Relaxed crystal structures

Sr8Zr6TaMoO24 (P-1), relaxed in r2SCAN:
{"group": "P-1", "cell": {"a": 8.188, "b": 8.183, "c": 8.176, "alpha": 90, "beta": 89.96, "gamma": 89.71}, "sites": [["Mo", "1a", 0, 0, 0], ["Zr", "1b", 0, 0, 0.5], ["Zr", "1c", 0, 0.5, 0], ["Zr", "1d", 0.5, 0, 0], ["Zr", "1e", 0.5, 0.5, 0], ["Zr", "1f", 0.5, 0, 0.5], ["Zr", "1g", 0, 0.5, 0.5], ["Ta", "1h", 0.5, 0.5, 0.5], ["Sr", "2i", 0.7662, 0.2601, 0.2435], ["Sr", "2i", 0.255, 0.7727, 0.2443], ["Sr", "2i", 0.2597, 0.255, 0.2448], ["Sr", "2i", 0.7734, 0.7683, 0.2423], ["O", "2i", 0.026, 0.4557, 0.252], ["O", "2i", 0.5266, 0.956, 0.252], ["O", "2i", 0.9632, 0.0266, 0.2523], ["O", "2i", 0.4578, 0.5273, 0.2596], ["O", "2i", 0.2522, 0.0321, 0.0325], ["O", "2i", 0.7479, 0.5359, 0.0358], ["O", "2i", 0.034, 0.7475, 0.0344], ["O", "2i", 0.5346, 0.252, 0.0386], ["O", "2i", 0.252, 0.0341, 0.4643], ["O", "2i", 0.7404, 0.5339, 0.4642], ["O", "2i", 0.035, 0.7478, 0.4621], ["O", "2i", 0.5325, 0.2595, 0.4635]]}
